Relaxed structures from a DFT study of a neutral Ge atom on Si's site in clean Si(001)-2×1, strained by +1.5% in its plane

They can include metastable forms and reference structures, such as a clean host or a free molecule. Learned potentials proposed many of the starting structures, and made any amorphous part.

A slab (GeH32Si223), relaxed in r2SCAN+rVV10 with the first 64 atoms held:
256
Lattice="15.6054 0 0 0 15.6054 0 0 0 30" pbc="T T F"
H 1.144 1.951 6
H 2.758 1.951 6
H 5.045 1.951 6
H 6.659 1.951 6
H 8.946 1.951 6
H 10.56 1.951 6
H 12.848 1.951 6
H 14.462 1.951 6
H 1.144 5.852 6
H 2.758 5.852 6
H 5.045 5.852 6
H 6.659 5.852 6
H 8.946 5.852 6
H 10.56 5.852 6
H 12.848 5.852 6
H 14.462 5.852 6
H 1.144 9.753 6
H 2.758 9.753 6
H 5.045 9.753 6
H 6.659 9.753 6
H 8.946 9.753 6
H 10.56 9.753 6
H 12.848 9.753 6
H 14.462 9.753 6
H 1.144 13.655 6
H 2.758 13.655 6
H 5.045 13.655 6
H 6.659 13.655 6
H 8.946 13.655 6
H 10.56 13.655 6
H 12.848 13.655 6
H 14.462 13.655 6
Si 0 1.951 6.955
Si 3.901 1.951 6.955
Si 7.803 1.951 6.955
Si 11.704 1.951 6.955
Si 0 5.852 6.955
Si 3.901 5.852 6.955
Si 7.803 5.852 6.955
Si 11.704 5.852 6.955
Si 0 9.753 6.955
Si 3.901 9.753 6.955
Si 7.803 9.753 6.955
Si 11.704 9.753 6.955
Si 0 13.655 6.955
Si 3.901 13.655 6.955
Si 7.803 13.655 6.955
Si 11.704 13.655 6.955
Si 0 0 8.3
Si 3.901 0 8.3
Si 7.803 0 8.3
Si 11.704 0 8.3
Si 0 3.901 8.3
Si 3.901 3.901 8.3
Si 7.803 3.901 8.3
Si 11.704 3.901 8.3
Si 0 7.803 8.3
Si 3.901 7.803 8.3
Si 7.803 7.803 8.3
Si 11.704 7.803 8.3
Si 0 11.704 8.3
Si 3.901 11.704 8.3
Si 7.803 11.704 8.3
Si 11.704 11.704 8.3
Si 1.951 0 9.639
Si 5.852 0 9.646
Si 9.754 0 9.639
Si 13.655 0 9.646
Si 1.95 3.901 9.639
Si 5.852 3.901 9.646
Si 9.753 3.901 9.638
Si 13.655 3.901 9.646
Si 1.951 7.803 9.638
Si 5.852 7.803 9.646
Si 9.754 7.803 9.638
Si 13.655 7.803 9.646
Si 1.95 11.704 9.639
Si 5.852 11.704 9.646
Si 9.753 11.704 9.638
Si 13.655 11.704 9.646
Si 1.951 1.951 10.979
Si 5.852 1.951 10.993
Si 9.753 1.951 10.978
Si 13.655 1.951 10.993
Si 1.951 5.852 10.978
Si 5.852 5.852 10.993
Si 9.753 5.852 10.978
Si 13.655 5.852 10.993
Si 1.951 9.753 10.978
Si 5.852 9.753 10.993
Si 9.753 9.753 10.978
Si 13.655 9.753 10.993
Si 1.951 13.655 10.979
Si 5.852 13.655 10.993
Si 9.753 13.655 10.978
Si 13.655 13.655 10.993
Si 0.008 1.95 12.329
Si 3.893 1.951 12.329
Si 7.811 1.95 12.329
Si 11.695 1.951 12.329
Si 0.008 5.852 12.329
Si 3.893 5.852 12.329
Si 7.811 5.852 12.329
Si 11.695 5.852 12.329
Si 0.008 9.753 12.329
Si 3.893 9.754 12.329
Si 7.811 9.753 12.329
Si 11.695 9.754 12.329
Si 0.008 13.655 12.329
Si 3.893 13.655 12.329
Si 7.811 13.655 12.329
Si 11.695 13.654 12.329
Si 0.008 0 13.673
Si 3.886 0 13.672
Si 7.811 0 13.673
Si 11.687 0 13.672
Si 0.016 3.901 13.672
Si 3.893 3.902 13.673
Si 7.819 3.901 13.672
Si 11.695 3.902 13.673
Si 0.008 7.802 13.674
Si 3.885 7.803 13.672
Si 7.811 7.802 13.674
Si 11.687 7.803 13.672
Si 0.016 11.703 13.672
Si 3.893 11.704 13.673
Si 7.819 11.703 13.672
Si 11.695 11.704 13.673
Si 1.946 0 15.042
Si 5.847 0 14.99
Si 9.749 0 15.044
Si 13.648 0 14.989
Si 1.955 3.902 15.043
Si 5.858 3.902 14.989
Si 9.757 3.902 15.044
Si 13.66 3.902 14.989
Si 1.947 7.803 15.043
Si 5.846 7.803 14.989
Si 9.749 7.803 15.044
Si 13.648 7.803 14.989
Si 1.955 11.703 15.043
Si 5.858 11.703 14.989
Si 9.757 11.703 15.044
Si 13.66 11.703 14.989
Si 5.853 1.951 16.321
Si 13.654 1.951 16.321
Si 5.853 5.852 16.321
Si 13.654 5.852 16.321
Si 5.853 9.753 16.322
Si 13.654 9.753 16.321
Si 5.853 13.654 16.321
Si 13.654 13.654 16.32
Si 1.95 1.95 16.397
Si 9.753 1.951 16.399
Si 1.951 5.852 16.399
Si 9.753 5.852 16.4
Si 1.951 9.753 16.399
Si 9.753 9.753 16.4
Si 1.95 13.655 16.398
Si 9.753 13.654 16.399
Si 15.564 1.95 17.702
Si 3.942 1.951 17.702
Si 7.762 1.951 17.705
Si 11.745 1.952 17.704
Si 3.943 5.851 17.704
Si 7.761 5.854 17.705
Si 11.745 5.851 17.705
Si 15.564 5.854 17.703
Si 3.943 9.754 17.704
Si 7.762 9.752 17.705
Si 11.745 9.753 17.705
Si 15.564 9.752 17.703
Si 3.942 13.653 17.701
Si 7.762 13.655 17.705
Si 11.745 13.652 17.704
Si 15.564 13.656 17.702
Si 3.986 0 19.041
Si 7.769 0 19.049
Si 11.79 0 19.042
Si 15.572 0 19.049
Si 3.933 3.9 19.048
Si 7.718 3.903 19.046
Si 15.52 3.901 19.042
Si 3.988 7.802 19.045
Si 11.789 7.802 19.046
Si 15.573 7.803 19.05
Si 3.933 11.705 19.048
Si 7.719 11.703 19.046
Si 15.52 11.705 19.042
Si 11.737 3.902 19.052
Si 7.771 7.803 19.053
Si 11.737 11.703 19.051
Si 1.986 0 20.261
Si 9.789 0 20.259
Si 1.914 3.901 20.262
Si 9.718 3.904 20.268
Si 1.987 7.803 20.262
Si 9.79 7.802 20.267
Si 1.914 11.704 20.262
Si 9.718 11.702 20.268
Si 5.879 0 20.51
Si 13.684 0 20.511
Si 5.82 3.899 20.511
Si 13.627 3.9 20.511
Si 5.883 7.803 20.517
Si 13.685 7.803 20.514
Si 5.821 11.705 20.511
Si 13.627 11.704 20.511
Si 9.754 1.948 21.575
Si 1.95 1.95 21.575
Si 1.95 5.852 21.576
Si 9.757 5.854 21.586
Si 1.95 9.754 21.576
Si 9.758 9.751 21.585
Si 1.95 13.655 21.576
Si 9.754 13.657 21.576
Si 5.849 1.949 21.903
Si 13.655 1.95 21.903
Si 5.848 5.848 21.905
Si 13.655 5.85 21.904
Si 5.848 9.757 21.905
Si 13.655 9.755 21.904
Si 5.85 13.656 21.904
Si 13.655 13.655 21.904
Si 3.777 1.847 23.116
Si 11.581 1.85 23.114
Si 7.923 2.045 23.112
Si 0.122 2.052 23.115
Si 0.122 5.748 23.116
Si 7.921 5.718 23.109
Si 3.777 5.954 23.117
Si 11.59 5.964 23.127
Si 11.59 9.643 23.127
Si 3.776 9.652 23.117
Si 0.122 9.855 23.116
Si 7.921 9.886 23.109
Si 0.122 13.551 23.116
Si 7.924 13.558 23.113
Si 3.778 13.759 23.117
Si 11.582 13.758 23.114
Si 1.001 -0.001 23.843
Si 8.806 -0.001 23.84
Si 2.897 3.901 23.843
Si 10.706 3.907 23.837
Si 1.001 7.802 23.843
Si 2.897 11.706 23.842
Si 10.707 11.7 23.838
Ge 8.789 7.802 23.928
Si 3.225 0.001 24.532
Si 11.03 0.001 24.53
Si 0.674 3.899 24.53
Si 8.482 3.887 24.523
Si 3.225 7.803 24.53
Si 0.673 11.704 24.53
Si 8.482 11.717 24.523
Si 11.101 7.803 24.583

A slab (GeH32Si223), relaxed in r2SCAN+rVV10 with the first 64 atoms held:
256
Lattice="15.6054 0 0 0 15.6054 0 0 0 30" pbc="T T F"
H 1.144 1.951 6
H 2.758 1.951 6
H 5.045 1.951 6
H 6.659 1.951 6
H 8.946 1.951 6
H 10.56 1.951 6
H 12.848 1.951 6
H 14.462 1.951 6
H 1.144 5.852 6
H 2.758 5.852 6
H 5.045 5.852 6
H 6.659 5.852 6
H 8.946 5.852 6
H 10.56 5.852 6
H 12.848 5.852 6
H 14.462 5.852 6
H 1.144 9.753 6
H 2.758 9.753 6
H 5.045 9.753 6
H 6.659 9.753 6
H 8.946 9.753 6
H 10.56 9.753 6
H 12.848 9.753 6
H 14.462 9.753 6
H 1.144 13.655 6
H 2.758 13.655 6
H 5.045 13.655 6
H 6.659 13.655 6
H 8.946 13.655 6
H 10.56 13.655 6
H 12.848 13.655 6
H 14.462 13.655 6
Si 0 1.951 6.955
Si 3.901 1.951 6.955
Si 7.803 1.951 6.955
Si 11.704 1.951 6.955
Si 0 5.852 6.955
Si 3.901 5.852 6.955
Si 7.803 5.852 6.955
Si 11.704 5.852 6.955
Si 0 9.753 6.955
Si 3.901 9.753 6.955
Si 7.803 9.753 6.955
Si 11.704 9.753 6.955
Si 0 13.655 6.955
Si 3.901 13.655 6.955
Si 7.803 13.655 6.955
Si 11.704 13.655 6.955
Si 0 0 8.3
Si 3.901 0 8.3
Si 7.803 0 8.3
Si 11.704 0 8.3
Si 0 3.901 8.3
Si 3.901 3.901 8.3
Si 7.803 3.901 8.3
Si 11.704 3.901 8.3
Si 0 7.803 8.3
Si 3.901 7.803 8.3
Si 7.803 7.803 8.3
Si 11.704 7.803 8.3
Si 0 11.704 8.3
Si 3.901 11.704 8.3
Si 7.803 11.704 8.3
Si 11.704 11.704 8.3
Si 1.95 0 9.639
Si 5.852 0 9.646
Si 9.753 0 9.638
Si 13.655 0 9.646
Si 1.951 3.901 9.639
Si 5.852 3.901 9.646
Si 9.754 3.901 9.639
Si 13.655 3.901 9.646
Si 1.95 7.803 9.639
Si 5.852 7.803 9.646
Si 9.753 7.803 9.638
Si 13.655 7.803 9.646
Si 1.951 11.704 9.639
Si 5.852 11.704 9.646
Si 9.754 11.704 9.639
Si 13.655 11.704 9.646
Si 1.951 1.95 10.979
Si 5.852 1.951 10.993
Si 9.753 1.95 10.978
Si 13.654 1.951 10.993
Si 1.951 5.852 10.979
Si 5.852 5.852 10.993
Si 9.753 5.852 10.978
Si 13.655 5.852 10.993
Si 1.951 9.753 10.979
Si 5.852 9.753 10.993
Si 9.753 9.753 10.978
Si 13.655 9.753 10.993
Si 1.951 13.655 10.979
Si 5.852 13.655 10.993
Si 9.753 13.655 10.978
Si 13.654 13.655 10.993
Si 3.894 1.95 12.329
Si 0.008 1.95 12.329
Si 7.812 1.951 12.329
Si 11.695 1.95 12.329
Si 0.008 5.851 12.329
Si 3.893 5.853 12.329
Si 7.811 5.851 12.329
Si 11.695 5.853 12.329
Si 0.008 9.753 12.329
Si 3.893 9.753 12.329
Si 7.811 9.753 12.329
Si 11.695 9.753 12.329
Si 0.008 13.654 12.329
Si 3.894 13.656 12.329
Si 7.811 13.654 12.329
Si 11.695 13.655 12.329
Si 0.015 0 13.673
Si 3.895 0 13.675
Si 7.82 0 13.672
Si 11.695 0 13.674
Si 0.008 3.901 13.673
Si 3.885 3.901 13.671
Si 7.811 3.901 13.673
Si 11.687 3.902 13.672
Si 0.016 7.802 13.672
Si 3.893 7.803 13.673
Si 7.819 7.802 13.672
Si 11.695 7.803 13.673
Si 0.008 11.704 13.673
Si 3.885 11.705 13.671
Si 7.812 11.704 13.673
Si 11.687 11.704 13.672
Si 1.954 0 15.042
Si 5.861 0 14.992
Si 9.757 0 15.045
Si 13.659 0 14.992
Si 1.947 3.901 15.042
Si 5.846 3.901 14.988
Si 9.749 3.902 15.044
Si 13.648 3.901 14.989
Si 1.955 7.803 15.043
Si 5.859 7.803 14.989
Si 9.757 7.803 15.044
Si 13.66 7.803 14.989
Si 1.947 11.704 15.042
Si 5.846 11.704 14.988
Si 9.749 11.704 15.044
Si 13.648 11.704 14.989
Si 5.854 1.952 16.323
Si 13.653 1.952 16.323
Si 5.852 5.851 16.321
Si 13.654 5.852 16.321
Si 5.852 9.754 16.32
Si 13.654 9.753 16.32
Si 5.854 13.653 16.323
Si 13.653 13.653 16.323
Si 1.951 1.95 16.397
Si 9.753 1.951 16.4
Si 1.951 5.852 16.397
Si 9.753 5.852 16.4
Si 1.951 9.754 16.397
Si 9.753 9.753 16.4
Si 1.951 13.655 16.397
Si 9.753 13.654 16.4
Si 3.942 1.948 17.701
Si 7.764 1.955 17.708
Si 11.743 1.952 17.707
Si 15.564 1.952 17.702
Si 3.943 5.853 17.703
Si 7.761 5.851 17.704
Si 11.745 5.853 17.705
Si 15.565 5.851 17.701
Si 3.943 9.752 17.702
Si 7.761 9.755 17.704
Si 11.745 9.751 17.704
Si 15.565 9.756 17.701
Si 3.942 13.656 17.702
Si 7.764 13.651 17.708
Si 11.743 13.653 17.707
Si 15.564 13.654 17.702
Si 3.934 0 19.049
Si 7.717 0 19.044
Si 11.737 0 19.05
Si 15.52 0 19.042
Si 3.986 3.9 19.041
Si 11.787 3.905 19.049
Si 15.574 3.901 19.048
Si 3.935 7.802 19.049
Si 7.715 7.803 19.043
Si 15.522 7.803 19.039
Si 3.986 11.705 19.041
Si 11.787 11.7 19.049
Si 15.574 11.705 19.048
Si 7.773 3.906 19.057
Si 11.737 7.802 19.051
Si 7.773 11.7 19.057
Si 1.914 0 20.262
Si 9.718 0 20.26
Si 1.987 3.901 20.261
Si 9.791 3.913 20.279
Si 1.915 7.803 20.26
Si 9.715 7.803 20.26
Si 1.987 11.704 20.261
Si 9.791 11.692 20.279
Si 5.822 0 20.512
Si 13.626 0 20.512
Si 5.878 3.901 20.511
Si 13.686 3.901 20.511
Si 5.822 7.802 20.514
Si 13.63 7.802 20.507
Si 5.878 11.705 20.511
Si 13.686 11.705 20.511
Si 9.752 1.95 21.578
Si 1.951 1.951 21.576
Si 1.951 5.852 21.574
Si 9.745 5.868 21.594
Si 9.745 9.737 21.595
Si 1.951 9.753 21.574
Si 1.951 13.655 21.576
Si 9.752 13.655 21.578
Si 5.851 1.95 21.904
Si 13.656 1.95 21.904
Si 5.852 5.849 21.902
Si 13.662 5.853 21.897
Si 5.852 9.757 21.902
Si 13.662 9.752 21.898
Si 5.851 13.655 21.903
Si 13.656 13.655 21.904
Si 0.123 1.847 23.116
Si 7.923 1.846 23.116
Si 3.779 2.054 23.116
Si 11.583 2.054 23.115
Si 3.779 5.75 23.113
Si 11.596 5.768 23.117
Si 0.125 5.954 23.114
Si 7.911 5.954 23.132
Si 0.125 9.649 23.115
Si 7.911 9.65 23.132
Si 11.597 9.839 23.117
Si 3.779 9.857 23.113
Si 3.778 13.553 23.116
Si 11.583 13.552 23.115
Si 0.123 13.758 23.116
Si 7.923 13.758 23.116
Si 2.899 0.001 23.843
Si 10.705 0 23.846
Si 1.002 3.9 23.843
Si 8.796 3.905 23.828
Si 2.901 7.804 23.841
Si 1.001 11.704 23.842
Si 8.796 11.698 23.828
Si 10.728 7.803 23.881
Si 0.675 -0.001 24.532
Si 8.479 -0.001 24.528
Si 3.226 3.903 24.528
Si 11.021 3.91 24.514
Si 0.676 7.802 24.529
Si 3.225 11.704 24.528
Si 11.022 11.696 24.515
Ge 8.421 7.802 24.705

A slab (GeH32Si223), relaxed in r2SCAN+rVV10 with the first 64 atoms held:
256
Lattice="15.6054 0 0 0 15.6054 0 0 0 30" pbc="T T F"
H 1.144 1.951 6
H 2.758 1.951 6
H 5.045 1.951 6
H 6.659 1.951 6
H 8.946 1.951 6
H 10.56 1.951 6
H 12.848 1.951 6
H 14.462 1.951 6
H 1.144 5.852 6
H 2.758 5.852 6
H 5.045 5.852 6
H 6.659 5.852 6
H 8.946 5.852 6
H 10.56 5.852 6
H 12.848 5.852 6
H 14.462 5.852 6
H 1.144 9.753 6
H 2.758 9.753 6
H 5.045 9.753 6
H 6.659 9.753 6
H 8.946 9.753 6
H 10.56 9.753 6
H 12.848 9.753 6
H 14.462 9.753 6
H 1.144 13.655 6
H 2.758 13.655 6
H 5.045 13.655 6
H 6.659 13.655 6
H 8.946 13.655 6
H 10.56 13.655 6
H 12.848 13.655 6
H 14.462 13.655 6
Si 0 1.951 6.955
Si 3.901 1.951 6.955
Si 7.803 1.951 6.955
Si 11.704 1.951 6.955
Si 0 5.852 6.955
Si 3.901 5.852 6.955
Si 7.803 5.852 6.955
Si 11.704 5.852 6.955
Si 0 9.753 6.955
Si 3.901 9.753 6.955
Si 7.803 9.753 6.955
Si 11.704 9.753 6.955
Si 0 13.655 6.955
Si 3.901 13.655 6.955
Si 7.803 13.655 6.955
Si 11.704 13.655 6.955
Si 0 0 8.3
Si 3.901 0 8.3
Si 7.803 0 8.3
Si 11.704 0 8.3
Si 0 3.901 8.3
Si 3.901 3.901 8.3
Si 7.803 3.901 8.3
Si 11.704 3.901 8.3
Si 0 7.803 8.3
Si 3.901 7.803 8.3
Si 7.803 7.803 8.3
Si 11.704 7.803 8.3
Si 0 11.704 8.3
Si 3.901 11.704 8.3
Si 7.803 11.704 8.3
Si 11.704 11.704 8.3
Si 1.951 0 9.639
Si 5.852 0 9.646
Si 9.754 0 9.639
Si 13.655 0 9.646
Si 1.95 3.901 9.639
Si 5.852 3.901 9.646
Si 9.753 3.901 9.639
Si 13.655 3.901 9.646
Si 1.951 7.803 9.639
Si 5.852 7.803 9.646
Si 9.754 7.803 9.639
Si 13.655 7.803 9.646
Si 1.95 11.704 9.639
Si 5.852 11.704 9.646
Si 9.753 11.704 9.639
Si 13.654 11.704 9.646
Si 1.951 1.951 10.979
Si 5.852 1.951 10.993
Si 9.753 1.951 10.978
Si 13.655 1.951 10.993
Si 1.951 5.852 10.978
Si 5.852 5.852 10.993
Si 9.753 5.852 10.978
Si 13.655 5.852 10.993
Si 1.951 9.753 10.979
Si 5.852 9.753 10.993
Si 9.753 9.753 10.979
Si 13.655 9.753 10.993
Si 1.951 13.655 10.978
Si 5.852 13.655 10.993
Si 9.753 13.655 10.978
Si 13.654 13.655 10.993
Si 0.009 1.95 12.329
Si 3.893 1.951 12.329
Si 7.811 1.95 12.329
Si 11.695 1.951 12.329
Si 0.009 5.852 12.329
Si 3.893 5.852 12.329
Si 7.811 5.852 12.329
Si 11.695 5.852 12.329
Si 0.009 9.753 12.329
Si 3.893 9.754 12.329
Si 7.811 9.753 12.329
Si 11.695 9.754 12.329
Si 0.008 13.655 12.328
Si 3.893 13.655 12.329
Si 7.811 13.655 12.329
Si 11.695 13.655 12.329
Si 0.008 -0.001 13.673
Si 3.886 0 13.672
Si 7.811 0 13.674
Si 11.687 0 13.672
Si 0.016 3.901 13.672
Si 3.893 3.902 13.674
Si 7.819 3.901 13.672
Si 11.695 3.902 13.674
Si 0.008 7.802 13.673
Si 3.885 7.803 13.672
Si 7.811 7.802 13.674
Si 11.687 7.803 13.672
Si 0.016 11.704 13.671
Si 3.894 11.704 13.674
Si 7.819 11.704 13.672
Si 11.695 11.704 13.674
Si 1.947 -0.001 15.043
Si 5.847 0 14.99
Si 9.749 0 15.045
Si 13.649 0 14.988
Si 1.955 3.901 15.043
Si 5.858 3.901 14.989
Si 9.757 3.901 15.044
Si 13.661 3.901 14.988
Si 1.947 7.803 15.043
Si 5.846 7.802 14.989
Si 9.749 7.802 15.045
Si 13.648 7.802 14.989
Si 1.955 11.705 15.043
Si 5.859 11.704 14.99
Si 9.757 11.704 15.044
Si 13.661 11.704 14.988
Si 5.853 1.951 16.322
Si 13.655 1.95 16.32
Si 5.852 5.852 16.322
Si 13.654 5.852 16.321
Si 5.852 9.753 16.322
Si 13.654 9.754 16.32
Si 5.853 13.655 16.322
Si 13.655 13.655 16.32
Si 1.95 1.95 16.398
Si 9.753 1.951 16.4
Si 1.95 5.852 16.399
Si 9.753 5.852 16.401
Si 1.949 9.754 16.398
Si 9.753 9.753 16.4
Si 1.952 13.655 16.399
Si 9.753 13.655 16.4
Si 3.941 1.95 17.702
Si 15.564 1.949 17.702
Si 7.761 1.952 17.707
Si 11.746 1.951 17.703
Si 3.943 5.85 17.704
Si 7.761 5.853 17.706
Si 11.745 5.85 17.705
Si 15.563 5.853 17.703
Si 3.941 9.756 17.701
Si 7.761 9.752 17.706
Si 11.746 9.754 17.703
Si 15.563 9.753 17.702
Si 3.944 13.653 17.705
Si 7.762 13.657 17.706
Si 11.746 13.653 17.703
Si 15.565 13.656 17.702
Si 3.989 0 19.045
Si 11.791 0 19.043
Si 15.575 -0.001 19.048
Si 3.931 3.899 19.048
Si 7.717 3.903 19.049
Si 15.519 3.901 19.043
Si 3.983 7.805 19.041
Si 11.789 7.803 19.044
Si 15.57 7.803 19.049
Si 7.718 11.704 19.046
Si 11.738 11.704 19.049
Si 15.521 11.704 19.042
Si 7.771 0.002 19.053
Si 11.737 3.9 19.051
Si 7.769 7.802 19.054
Si 3.935 11.704 19.051
Si 1.988 0 20.262
Si 9.792 0.003 20.263
Si 1.913 3.9 20.262
Si 9.719 3.902 20.268
Si 1.983 7.804 20.261
Si 9.79 7.803 20.266
Si 1.915 11.704 20.263
Si 9.719 11.703 20.263
Si 5.883 0.002 20.516
Si 5.817 3.898 20.512
Si 13.625 3.9 20.513
Si 5.875 7.808 20.51
Si 13.683 7.802 20.514
Si 5.823 11.703 20.515
Si 13.627 11.704 20.511
Si 13.687 15.604 20.51
Si 1.952 1.95 21.577
Si 9.757 1.951 21.583
Si 1.939 5.852 21.573
Si 9.768 5.853 21.577
Si 1.95 9.753 21.577
Si 9.757 9.754 21.581
Si 1.952 13.655 21.577
Si 9.757 13.656 21.575
Si 13.659 1.947 21.902
Si 5.855 1.952 21.912
Si 5.812 5.855 21.889
Si 13.652 5.85 21.907
Si 5.853 9.753 21.91
Si 13.656 9.754 21.903
Si 5.853 13.656 21.906
Si 13.657 13.654 21.903
Si 3.779 1.848 23.119
Si 11.592 1.841 23.118
Si 7.931 2.046 23.126
Si 0.124 2.051 23.116
Si 0.117 5.747 23.117
Si 3.759 5.958 23.116
Si 11.583 5.952 23.122
Si 11.587 9.649 23.12
Si 3.777 9.65 23.118
Si 0.122 9.856 23.116
Si 7.929 9.867 23.121
Si 0.124 13.55 23.116
Si 7.929 13.553 23.115
Si 3.78 13.759 23.118
Si 11.585 13.755 23.114
Ge 7.895 5.752 23.152
Si 2.892 3.9 23.843
Si 10.712 3.889 23.848
Si 0.998 7.802 23.843
Si 2.898 11.705 23.843
Si 10.706 11.703 23.843
Si 1.003 15.603 23.844
Si 8.812 15.6 23.841
Si 8.822 7.831 23.87
Si 3.227 0 24.534
Si 0.669 3.899 24.532
Si 3.221 7.804 24.535
Si 11.052 7.805 24.546
Si 0.674 11.703 24.532
Si 8.482 11.712 24.534
Si 11.036 15.6 24.535
Si 8.496 3.861 24.582
